Relaxed surfaces of PtTe5 (P2/m)

Miller indices refer to the conventional cell with roughly a = 5.2 Å, b = 4.2 Å, c = 8.3 Å, beta = 90.2°. A slab's termination, or an adsorbate's site, needn't be the most stable one. Unless it was free, the lattice is the bulk crystal's, which may come from another functional.

A (001) slab with C added as an adsorbate (1 C, 2 Pt and 10 Te atoms), relaxed in RPBE with the first 7 atoms held:
13
Lattice="5.3264 0 0 0 8.3931 0 0 0 22.8299" pbc="T T F"
Te 5.053 2.098 6.407
Te 4.015 4.306 7.778
Te 4.015 8.284 7.778
Te 1.586 2.098 9.237
Te 1.513 6.295 9.202
Pt 0 0 10.165
Pt 0 4.197 10.165
Te 3.628 6.15 11.091
Te 3.697 1.878 11.242
Te 1.365 0.309 12.455
Te 1.05 3.931 12.638
C 2.666 5.243 12.761
Te 4.029 5.327 14.307

A (001) slab with C added as an adsorbate (1 C, 2 Pt and 10 Te atoms), relaxed in RPBE with the first 7 atoms held:
13
Lattice="5.3264 0 0 0 8.3931 0 0 0 22.8299" pbc="T T F"
Te 5.053 2.098 6.407
Te 4.015 4.306 7.778
Te 4.015 8.284 7.778
Te 1.586 2.098 9.237
Te 1.513 6.295 9.202
Pt 0 0 10.165
Pt 0 4.197 10.165
Te 3.748 6.301 11.034
Te 3.794 2.092 11.109
Te 1.393 0.139 12.477
Te 0.886 3.76 12.884
C 0.441 5.09 14.288
Te 0.209 7.007 14.664

A (001) slab (2 Pt and 10 Te atoms), relaxed in RPBE with the first 7 atoms held:
12
Lattice="5.3264 0 0 0 8.3931 0 0 0 22.8299" pbc="T T F"
Te 5.053 2.098 6.407
Te 4.015 4.306 7.778
Te 4.015 8.284 7.778
Te 1.586 2.098 9.237
Te 1.513 6.295 9.202
Pt 0 0 10.165
Pt 0 4.197 10.165
Te 3.821 2.095 11.126
Te 3.739 6.291 11.092
Te 1.318 0.093 12.556
Te 1.319 4.094 12.551
Te 0.28 6.29 13.938

A (001) slab with H added as an adsorbate (1 H, 2 Pt and 10 Te atoms), relaxed in RPBE with the first 7 atoms held:
13
Lattice="5.3264 0 0 0 8.3931 0 0 0 22.8299" pbc="T T F"
Te 5.053 2.098 6.407
Te 4.015 4.306 7.778
Te 4.015 8.284 7.778
Te 1.586 2.098 9.237
Te 1.513 6.295 9.202
Pt 0 0 10.165
Pt 0 4.197 10.165
Te 3.75 6.316 11.038
Te 3.753 2.053 11.122
H 2.46 4.921 12.363
Te 1.285 0.115 12.571
Te 1.056 3.958 12.675
Te 0.075 6.434 13.995

A (001) slab with H added as an adsorbate (1 H, 2 Pt and 10 Te atoms), relaxed in RPBE with the first 7 atoms held:
13
Lattice="5.3264 0 0 0 8.3931 0 0 0 22.8299" pbc="T T F"
Te 5.053 2.098 6.407
Te 4.015 4.306 7.778
Te 4.015 8.284 7.778
Te 1.586 2.098 9.237
Te 1.513 6.295 9.202
Pt 0 0 10.165
Pt 0 4.197 10.165
Te 3.841 2.079 11.139
Te 3.844 6.332 11.186
H 0.85 0.07 11.536
Te 1.305 3.984 12.547
Te 2.248 8.151 13.645
Te 0.311 6.254 13.927

A (001) slab with H added as an adsorbate (1 H, 2 Pt and 10 Te atoms), relaxed in RPBE with the first 7 atoms held:
13
Lattice="5.3264 0 0 0 8.3931 0 0 0 22.8299" pbc="T T F"
Te 5.053 2.098 6.407
Te 4.015 4.306 7.778
Te 4.015 8.284 7.778
Te 1.586 2.098 9.237
Te 1.513 6.295 9.202
Pt 0 0 10.165
Pt 0 4.197 10.165
Te 3.777 2.098 11.094
Te 3.758 6.295 11.067
Te 1.265 0.164 12.589
Te 1.265 4.032 12.589
H 0.876 2.098 12.918
Te 0.107 6.295 13.949

A (001) slab with N added as an adsorbate (1 N, 2 Pt and 10 Te atoms), relaxed in RPBE with the first 7 atoms held:
13
Lattice="5.3264 0 0 0 8.3931 0 0 0 22.8299" pbc="T T F"
Te 5.053 2.098 6.407
Te 4.015 4.306 7.778
Te 4.015 8.284 7.778
Te 1.586 2.098 9.237
Te 1.513 6.295 9.202
Pt 0 0 10.165
Pt 0 4.197 10.165
Te 3.842 2.056 11.111
Te 3.738 6.256 11.159
Te 1.443 3.993 12.503
Te 1.202 0.131 12.613
N 0.661 4.846 14.13
Te 5.031 6.591 14.082

A (001) slab with N added as an adsorbate (1 N, 2 Pt and 10 Te atoms), relaxed in RPBE with the first 7 atoms held:
13
Lattice="5.3264 0 0 0 8.3931 0 0 0 22.8299" pbc="T T F"
Te 5.053 2.098 6.407
Te 4.015 4.306 7.778
Te 4.015 8.284 7.778
Te 1.586 2.098 9.237
Te 1.513 6.295 9.202
Pt 0 0 10.165
Pt 0 4.197 10.165
Te 3.769 6.295 11.137
Te 3.92 2.098 11.222
Te 1.243 0.321 12.565
Te 1.243 3.875 12.565
N 0.182 2.098 12.93
Te 0.261 6.295 13.888

A (001) slab with OH added as an adsorbate (1 H, 1 O, 2 Pt and 10 Te atoms), relaxed in RPBE with the first 7 atoms held:
14
Lattice="5.3264 0 0 0 8.3931 0 0 0 22.8299" pbc="T T F"
Te 5.053 2.098 6.407
Te 4.015 4.306 7.778
Te 4.015 8.284 7.778
Te 1.586 2.098 9.237
Te 1.513 6.295 9.202
Pt 0 0 10.165
Pt 0 4.197 10.165
Te 3.771 2.143 11.1
Te 3.706 6.327 11.091
Te 1.32 0 12.523
Te 1.333 4.081 12.54
O 0.049 0.916 13.844
H 0.319 1.86 13.854
Te 0.17 6.148 13.983

A (001) slab with H added as an adsorbate (1 H, 8 Pt and 40 Te atoms), relaxed in RPBE with the first 26 atoms held:
49
Lattice="5.3264 8.3931 0 -5.3264 8.3931 0 0 0 31.3998" pbc="T T F"
Te -0.256 2.098 6.376
Te -0.256 10.491 6.376
Te -1.279 4.289 7.781
Te -1.279 8.3 7.781
Te 4.047 8.3 7.781
Te -1.279 12.683 7.781
Te -3.8 6.295 9.236
Te 1.526 6.295 9.236
Te -3.74 10.491 9.232
Te 1.586 10.491 9.232
Pt 0.01 0.021 10.181
Pt 0.01 4.176 10.181
Pt 0.01 8.414 10.181
Pt 0.01 12.569 10.181
Te -1.563 6.295 11.084
Te 3.763 6.295 11.084
Te -1.514 10.491 11.138
Te 3.813 10.491 11.138
Te 1.338 4.154 12.569
Te -3.988 8.435 12.569
Te 1.338 8.435 12.569
Te 1.338 12.548 12.569
Te 0.163 6.295 14.238
Te 0.163 14.688 14.238
Te 0.01 2.098 14.661
Te 0.01 10.491 14.661
Te -1.143 4.226 16.329
Te 4.142 8.371 16.31
Te -1.158 12.643 16.322
Te -1.148 8.354 16.365
Te 1.615 6.303 17.767
Te -3.52 10.364 17.779
Te 1.703 10.538 17.796
Te -3.675 6.383 17.888
Pt 0.26 4.103 18.647
Pt -5.266 8.411 18.739
Pt 0.136 12.664 18.737
Pt 0.148 8.444 18.773
H -0.831 5.222 19.277
Te 3.928 10.532 19.644
Te 3.815 6.315 19.655
Te -1.353 10.562 19.668
Te -1.714 6.799 19.999
Te 1.526 4.091 21.035
Te 1.489 8.503 21.145
Te 1.372 12.623 21.175
Te -4.304 8.677 21.299
Te 0.427 6.279 22.469
Te 0.156 14.731 22.584

A (001) slab with H added as an adsorbate (1 H, 8 Pt and 40 Te atoms), relaxed in RPBE with the first 26 atoms held:
49
Lattice="5.3264 8.3931 0 -5.3264 8.3931 0 0 0 31.3998" pbc="T T F"
Te -0.256 2.098 6.376
Te -0.256 10.491 6.376
Te -1.279 4.289 7.781
Te -1.279 8.3 7.781
Te 4.047 8.3 7.781
Te -1.279 12.683 7.781
Te -3.8 6.295 9.236
Te 1.526 6.295 9.236
Te -3.74 10.491 9.232
Te 1.586 10.491 9.232
Pt 0.01 0.021 10.181
Pt 0.01 4.176 10.181
Pt 0.01 8.414 10.181
Pt 0.01 12.569 10.181
Te -1.563 6.295 11.084
Te 3.763 6.295 11.084
Te -1.514 10.491 11.138
Te 3.813 10.491 11.138
Te 1.338 4.154 12.569
Te -3.988 8.435 12.569
Te 1.338 8.435 12.569
Te 1.338 12.548 12.569
Te 0.163 6.295 14.238
Te 0.163 14.688 14.238
Te 0.01 2.098 14.661
Te 0.01 10.491 14.661
Te -1.198 4.253 16.275
Te -1.214 8.344 16.271
Te 4.133 8.382 16.342
Te -1.184 12.621 16.315
Te 1.734 6.428 17.641
Te -3.743 6.303 17.789
Te -3.727 10.494 17.879
Te 1.654 10.477 17.876
Pt 0.191 4.366 18.599
Pt 0.073 8.363 18.676
Pt 0.078 12.577 18.744
Pt 0.035 16.709 18.79
H -0.882 3.277 19.186
Te -1.468 6.291 19.616
Te 3.798 6.221 19.676
Te -1.45 10.469 19.664
Te 3.595 10.028 19.966
Te 1.395 4.105 21.015
Te 1.297 8.336 21.141
Te -4.072 8.48 21.223
Te 1.285 12.444 21.19
Te 0.206 6.083 22.566
Te 0.256 14.636 22.568

A (001) slab with H added as an adsorbate (1 H, 8 Pt and 40 Te atoms), relaxed in RPBE with the first 26 atoms held:
49
Lattice="5.3264 8.3931 0 -5.3264 8.3931 0 0 0 31.3998" pbc="T T F"
Te -0.256 2.098 6.376
Te -0.256 10.491 6.376
Te -1.279 4.289 7.781
Te -1.279 8.3 7.781
Te 4.047 8.3 7.781
Te -1.279 12.683 7.781
Te -3.8 6.295 9.236
Te 1.526 6.295 9.236
Te -3.74 10.491 9.232
Te 1.586 10.491 9.232
Pt 0.01 0.021 10.181
Pt 0.01 4.176 10.181
Pt 0.01 8.414 10.181
Pt 0.01 12.569 10.181
Te -1.563 6.295 11.084
Te 3.763 6.295 11.084
Te -1.514 10.491 11.138
Te 3.813 10.491 11.138
Te 1.338 4.154 12.569
Te -3.988 8.435 12.569
Te 1.338 8.435 12.569
Te 1.338 12.548 12.569
Te 0.163 6.295 14.238
Te 0.163 14.688 14.238
Te 0.01 2.098 14.661
Te 0.01 10.491 14.661
Te 4.12 8.329 16.218
Te -1.142 4.216 16.345
Te -1.142 8.34 16.357
Te -1.135 12.633 16.359
Te 1.698 6.245 17.806
Te -3.609 6.281 17.802
Te -3.564 10.435 17.801
Te 1.751 10.445 17.839
Pt -5.149 8.369 18.648
Pt 0.189 4.166 18.73
Pt 0.189 8.335 18.746
Pt 0.206 12.584 18.749
Te -1.383 6.27 19.72
Te 4.028 10.436 19.655
Te -1.338 10.462 19.685
Te -1.308 14.712 19.709
H -4.341 8.431 20.043
Te 1.435 3.965 21.144
Te 1.5 8.388 21.131
Te 1.467 12.471 21.157
Te -2.926 8.287 22.175
Te 0.398 6.204 22.487
Te 0.548 14.717 22.585
